Relaxed structures: In0.25Ga0.75As/In0.375Al0.625As0.75P0.25 on In0.25Ga0.75As(001)

Each layer is strained to the substrate's lattice, and an alloy is one quasirandom cell.

Bulk In0.375Al0.625As0.75P0.25, strained in its (001) plane (10 Al, 12 As, 6 In and 4 P atoms), relaxed in r2SCAN+rVV10:
32
Lattice="8.1459 0 0 0 8.1459 0 0 0 11.5444" pbc="T T T"
In 0.076 0.034 0.629
Al 0.047 4.046 0.58
In 4 0.04 0.701
Al 4.036 4.041 0.658
As 6.13 4.07 1.957
As 2.022 3.957 2.078
As 6.13 8.142 2.142
P 2.017 0.103 2.255
Al 2.029 2.024 3.609
In 2.031 6.106 3.612
In 6.116 2.074 3.662
In 6.115 6.066 3.661
As 0.125 2.034 5.141
As 3.947 2.033 5.14
As 0.017 6.113 5.255
As 4.055 6.114 5.257
Al 0.04 4.042 6.536
Al 0.07 0.032 6.588
Al 3.996 0.033 6.606
Al 4.029 4.041 6.553
As 6.118 3.961 7.849
As 6.119 0.108 7.899
P 2.018 0.005 8.008
As 2.022 4.075 7.967
Al 1.992 2.025 9.333
Al 1.991 6.126 9.339
Al 6.16 2.058 9.372
In 6.15 6.087 9.373
P 0.019 2.123 10.688
As 4.062 2.123 10.679
P 0.125 6.028 10.793
As 3.949 6.031 10.793

A superlattice of the two layers (13 Al, 43 As, 17 Ga, 18 In and 5 P atoms), relaxed in r2SCAN:
96
Lattice="8.1459 0 0 0 8.1459 0 0 0 34.6031" pbc="T T T"
In 8.107 0.03 0.748
Ga 4.106 0.024 0.752
Ga 8.132 4.049 0.803
Ga 4.084 4.052 0.794
As 2.13 0.006 2.144
As 2.036 4.067 2.115
As 6.105 4.042 2.232
As 6.015 0.028 2.295
Ga 6.089 6.096 3.625
In 2.049 2.044 3.71
Ga 6.087 2.049 3.704
In 2.049 6.102 3.694
As 4.192 6.101 5.148
As 8.021 6.112 5.121
As 4.165 2.044 5.204
As 8.047 2.034 5.175
Ga 4.124 4.095 6.532
Ga 8.087 4.095 6.527
Ga 4.128 8.123 6.536
Ga 8.088 8.124 6.529
As 2.044 4.163 7.827
As 2.035 8.054 7.84
As 6.109 0 7.98
As 6.094 4.076 7.967
In 2.057 2.043 9.337
Ga 6.093 2.046 9.342
Ga 2.056 6.1 9.317
Ga 6.097 6.104 9.336
As 8.137 6.039 10.669
As 4.093 6.123 10.75
As 4.186 2.021 10.847
As 8.038 2.115 10.767
Ga 8.08 4.105 12.149
Ga 4.129 4.098 12.154
Ga 4.137 8.12 12.216
In 8.089 8.12 12.221
As 2.03 4.08 13.394
As 6.103 4.11 13.641
As 2.139 8.142 13.58
As 6.016 8.118 13.799
In 2.052 2.106 15.054
Ga 6.086 2.087 15.076
In 2.053 6.042 15.069
Ga 6.084 6.064 15.158
As 8.055 2.137 16.52
As 4.158 2.159 16.559
As 4.13 5.998 16.616
As 8.08 6.014 16.573
In 0.025 0.023 18.032
In 4.043 0.027 18.038
Al 8.12 4.054 18.023
Al 4.092 4.055 18.065
As 2.026 3.971 19.411
As 6.115 4.067 19.43
P 2.034 0.094 19.568
As 6.108 8.144 19.563
Al 2.036 2.019 20.928
In 2.039 6.111 20.952
In 6.105 2.06 21.082
In 6.104 6.077 21.075
As 0.149 2.03 22.48
As 3.919 2.031 22.499
As 0.037 6.115 22.604
As 4.033 6.114 22.626
Al 0.081 0.033 23.916
Al 3.987 0.034 23.95
Al 0.05 4.039 23.867
Al 4.02 4.038 23.9
As 6.126 0.107 25.206
As 6.124 3.958 25.166
P 2.015 0.003 25.328
As 2.018 4.072 25.3
Al 1.989 2.015 26.635
Al 1.988 6.133 26.641
Al 6.168 2.05 26.675
In 6.156 6.091 26.678
P 0.027 2.112 27.98
As 4.06 2.104 27.952
P 0.134 6.037 28.089
As 3.946 6.049 28.073
Al 0.069 4.043 29.385
Al 4.025 4.037 29.429
In 0.09 0.035 29.477
In 3.995 0.046 29.543
As 6.12 4.064 30.674
As 2.047 3.949 30.875
As 6.133 8.141 30.963
P 2.022 0.108 31.12
Al 2.053 2.053 32.448
In 6.103 2.121 32.404
In 6.099 6.011 32.396
In 2.054 6.077 32.427
As 0.082 2.161 33.877
As 4.007 2.061 33.95
As 8.129 5.988 33.971
As 4.099 6.09 34.039
